Relaxed surfaces of InFeO3 (P63/mmc)

Miller indices refer to the conventional cell with roughly a = 3.3 Å, c = 12.2 Å. A slab's termination, or an adsorbate's site, needn't be the most stable one. Unless it was free, the lattice is the bulk crystal's, which may come from another functional.

A (10-10) slab (16 Fe, 16 In and 48 O atoms), relaxed in r2SCAN+U:
80
Lattice="6.6826 0 0 0 12.2207 0 0 0 24.9536" pbc="T T F"
O 1.661 7.292 7.145
O 5.002 7.292 7.145
O 1.661 11.039 7.145
O 5.002 11.039 7.145
Fe 1.668 9.166 7.452
Fe 5.009 9.166 7.452
O 0.001 3.055 8.056
O 3.342 3.055 8.056
In 3.338 6.306 8.148
In 6.679 6.306 8.148
In 3.338 12.025 8.148
In 6.679 12.025 8.148
O 3.318 9.166 8.344
O 6.659 9.166 8.344
Fe 1.669 3.055 8.822
Fe 5.011 3.055 8.822
O 1.671 0.916 8.961
O 5.013 0.916 8.961
O 1.671 5.194 8.961
O 5.013 5.194 8.961
O 0.008 7.184 10.143
O 3.349 7.184 10.143
O 0.008 11.147 10.143
O 3.349 11.147 10.143
Fe 0.006 9.166 10.31
Fe 3.347 9.166 10.31
O 1.681 3.055 10.851
O 5.022 3.055 10.851
In 1.675 0.035 11.021
In 5.016 0.035 11.021
In 1.675 6.076 11.021
In 5.016 6.076 11.021
O 1.694 9.166 11.202
O 5.035 9.166 11.202
Fe 3.338 3.055 11.785
Fe 6.68 3.055 11.785
O 0.004 1.046 11.959
O 3.345 1.046 11.959
O 0.004 5.064 11.959
O 3.345 5.064 11.959
O 1.666 7.156 12.995
O 5.008 7.156 12.995
O 1.666 11.175 12.995
O 5.008 11.175 12.995
Fe 1.674 9.166 13.168
Fe 5.015 9.166 13.168
O 3.318 3.055 13.752
O 6.659 3.055 13.752
In 3.337 6.145 13.933
In 6.678 6.145 13.933
In 3.337 12.186 13.933
In 6.678 12.186 13.933
O 3.331 9.166 14.102
O 6.673 9.166 14.102
Fe 1.665 3.055 14.643
Fe 5.006 3.055 14.643
O 1.662 1.073 14.811
O 5.004 1.073 14.811
O 1.662 5.037 14.811
O 5.004 5.037 14.811
O -0.001 7.027 15.993
O 3.341 7.027 15.993
O -0.001 11.304 15.993
O 3.341 11.304 15.993
Fe 0.001 9.166 16.131
Fe 3.343 9.166 16.131
O 1.694 3.055 16.609
O 5.035 3.055 16.609
In 1.674 0.196 16.805
In 5.015 0.196 16.805
In 1.674 5.914 16.805
In 5.015 5.914 16.805
O 1.67 9.166 16.897
O 5.011 9.166 16.897
Fe 0.003 3.055 17.502
Fe 3.344 3.055 17.502
O 0.01 1.181 17.808
O 3.351 1.181 17.808
O 0.01 4.929 17.808
O 3.351 4.929 17.808

A (0001) slab (8 Fe, 8 In and 24 O atoms, net moment 1.7 μB), relaxed in r2SCAN+U with the first 16 atoms held:
40
Lattice="5.7894 0 0 0 6.6826 0 0 0 24.5519" pbc="T T F"
In 2.895 1.674 10.225
In 0 3.338 10.225
In 2.895 5.015 10.225
In 0 6.679 10.225
O 1.93 0.005 11.272
O 4.825 1.666 11.272
O 1.93 3.346 11.272
O 4.825 5.007 11.272
O 2.891 1.689 13.28
Fe 4.834 1.673 13.28
Fe 1.939 3.339 13.28
O 5.786 3.323 13.28
O 2.891 5.031 13.28
Fe 4.834 5.014 13.28
Fe 1.939 6.68 13.28
O 5.786 6.664 13.28
O 2.966 1.752 6.792
O 5.758 3.405 6.812
O 2.864 4.949 6.812
O 0.071 6.602 6.792
Fe 3.799 0.01 7.123
Fe 0.905 1.661 7.123
Fe 3.853 3.336 7.195
Fe 0.959 5.017 7.195
O 3.864 3.354 9.117
O 0.969 5 9.117
O 0.966 1.68 9.157
O 3.861 6.673 9.157
O 1.922 0.014 15.144
O 4.816 1.657 15.144
O 1.922 3.355 15.147
O 4.816 4.999 15.147
In 0.001 0.002 16.397
In 2.895 1.669 16.397
In 0.002 3.344 16.397
In 2.897 5.009 16.397
O 0.967 1.676 17.213
O 3.864 3.335 17.214
O 0.969 5.018 17.214
O 3.862 6.678 17.213

A (21-30) slab (24 Fe, 24 In and 72 O atoms), relaxed in r2SCAN+U:
120
Lattice="8.8416 0 0 0 12.2207 0 0 0 27.1143" pbc="T T F"
O 3.293 1.09 7.167
O 3.293 5.02 7.167
Fe 3.463 3.055 7.387
O 4.792 9.166 7.519
O 5.24 3.055 7.626
In 4.968 6.16 7.708
In 4.968 12.171 7.708
O 6.742 7.191 7.8
O 6.742 11.14 7.8
Fe 6.575 9.166 7.957
O 0.087 1.185 8.22
O 0.087 4.925 8.22
Fe 0.156 3.055 8.486
O 1.77 9.166 8.542
In 1.907 0.236 8.676
In 1.907 5.874 8.676
O 2.086 3.055 8.766
Fe 3.549 9.166 8.933
O 3.632 7.097 9.05
O 3.632 11.234 9.05
O 5.697 1.028 9.41
Fe 5.771 3.055 9.399
O 5.697 5.082 9.41
In 7.594 6.119 9.586
O 7.487 9.166 9.618
In 7.594 12.212 9.586
O 7.617 3.055 9.786
Fe 0.591 9.166 9.926
O 0.616 7.087 9.977
O 0.616 11.244 9.977
O 2.554 1.078 10.56
Fe 2.617 3.055 10.62
O 2.554 5.032 10.56
O 4.379 9.166 10.772
O 4.511 3.055 10.896
In 4.424 6.139 10.892
In 4.424 12.193 10.892
O 6.323 7.161 11.144
Fe 6.259 9.166 11.136
O 6.323 11.17 11.144
O 8.204 1.042 11.512
O 8.204 5.069 11.512
Fe 8.239 3.055 11.627
O 1.204 9.166 11.773
In 1.232 6.127 11.907
In 1.232 12.205 11.907
O 1.253 3.055 11.999
Fe 3.104 9.166 12.22
O 3.119 7.159 12.3
O 3.119 11.172 12.3
O 5.055 1.041 12.686
Fe 5.088 3.055 12.705
O 5.055 5.069 12.686
In 6.96 6.113 12.974
O 6.939 9.166 12.966
In 6.96 12.218 12.974
O 6.98 3.055 13.083
Fe 8.818 9.166 13.281
O 0.001 7.159 13.357
O 0.001 11.172 13.357
O 1.886 1.049 13.759
Fe 1.911 3.055 13.834
O 1.886 5.062 13.759
O 3.749 9.166 14.032
In 3.769 0.003 14.142
O 3.79 3.055 14.149
In 3.769 6.108 14.142
O 5.674 7.152 14.429
Fe 5.641 9.166 14.41
O 5.674 11.179 14.429
O 7.61 1.048 14.815
O 7.61 5.062 14.815
Fe 7.625 3.055 14.895
O 0.634 9.166 15.117
In 0.655 0.016 15.208
In 0.655 6.094 15.208
O 0.683 3.055 15.343
Fe 2.49 9.166 15.488
O 2.525 7.152 15.604
O 2.525 11.179 15.604
O 4.406 1.05 15.971
Fe 4.47 3.055 15.98
O 4.406 5.06 15.971
In 6.305 0.028 16.223
In 6.305 6.082 16.223
O 6.218 9.166 16.22
O 6.35 3.055 16.343
Fe 8.112 9.166 16.495
O 8.175 7.189 16.556
O 8.175 11.142 16.556
O 1.272 0.977 17.138
O 1.272 5.133 17.138
Fe 1.297 3.055 17.19
O 3.111 9.166 17.329
In 3.135 0.008 17.529
O 3.242 3.055 17.497
In 3.135 6.102 17.529
O 5.032 7.139 17.705
Fe 4.958 9.166 17.716
O 5.032 11.192 17.705
O 7.097 0.987 18.065
O 7.097 5.124 18.065
Fe 7.18 3.055 18.182
O 8.643 9.166 18.349
In 8.822 6.347 18.439
In 8.822 11.984 18.439
O 0.118 3.055 18.574
Fe 1.731 9.166 18.629
O 1.8 7.295 18.895
O 1.8 11.036 18.895
Fe 4.153 3.055 19.159
O 3.987 1.081 19.316
O 3.987 5.029 19.316
In 5.761 0.05 19.407
In 5.761 6.061 19.407
O 5.489 9.166 19.49
O 5.936 3.055 19.596
Fe 7.266 9.166 19.729
O 7.436 7.201 19.949
O 7.436 11.131 19.949

A (11-20) slab (16 Fe, 16 In and 48 O atoms), relaxed in r2SCAN+U:
80
Lattice="5.7894 0 0 0 12.2207 0 0 0 26.0442" pbc="T T F"
O 4.632 1.087 7.114
O 4.632 5.023 7.114
O 1.157 7.197 7.114
O 1.157 11.134 7.114
O 2.673 3.055 7.22
O 3.115 9.166 7.22
In 2.894 0 7.332
Fe 4.485 3.055 7.3
In 2.894 6.11 7.332
Fe 1.303 9.166 7.3
In 0 0 8.734
In 0 6.11 8.734
Fe 1.803 3.055 8.84
O 5.654 3.055 8.794
O 0.135 9.166 8.794
Fe 3.986 9.166 8.84
O 1.866 1.038 8.892
O 1.866 5.073 8.892
O 3.923 7.148 8.892
O 3.923 11.183 8.892
O 4.813 1.044 10.483
O 2.83 3.055 10.525
Fe 4.767 3.055 10.527
O 4.813 5.066 10.483
O 0.976 7.155 10.484
Fe 1.022 9.166 10.527
O 2.959 9.166 10.525
O 0.976 11.176 10.484
In 2.895 0 10.567
In 2.895 6.11 10.567
In 0 0 12.149
In 0 6.11 12.149
O 1.924 1.047 12.214
Fe 1.906 3.055 12.188
O 5.755 3.055 12.159
O 1.924 5.063 12.214
O 3.865 7.157 12.214
O 0.035 9.166 12.159
Fe 3.884 9.166 12.188
O 3.865 11.174 12.214
O 4.819 1.047 13.831
O 4.819 5.063 13.831
O 0.971 7.157 13.831
O 0.971 11.174 13.831
In 2.895 0 13.895
O 2.86 3.055 13.886
Fe 4.8 3.055 13.856
In 2.895 6.11 13.895
Fe 0.989 9.166 13.856
O 2.929 9.166 13.885
In 0 0 15.478
Fe 1.873 3.055 15.517
O 5.725 3.055 15.52
In 0 6.11 15.478
O 0.065 9.166 15.52
Fe 3.917 9.166 15.517
O 1.919 1.044 15.561
O 1.919 5.066 15.561
O 3.871 7.155 15.561
O 3.871 11.176 15.561
O 4.761 1.038 17.152
O 2.759 3.055 17.25
Fe 4.698 3.055 17.205
O 4.761 5.073 17.152
O 1.029 7.148 17.152
Fe 1.091 9.166 17.205
O 3.03 9.166 17.25
O 1.029 11.183 17.152
In 2.895 0 17.31
In 2.895 6.11 17.31
In 0 0 18.712
Fe 1.591 3.055 18.744
In 0 6.11 18.712
Fe 4.198 9.166 18.744
O 5.568 3.055 18.824
O 0.22 9.166 18.824
O 1.737 1.087 18.931
O 1.737 5.023 18.931
O 4.052 7.197 18.93
O 4.052 11.134 18.93
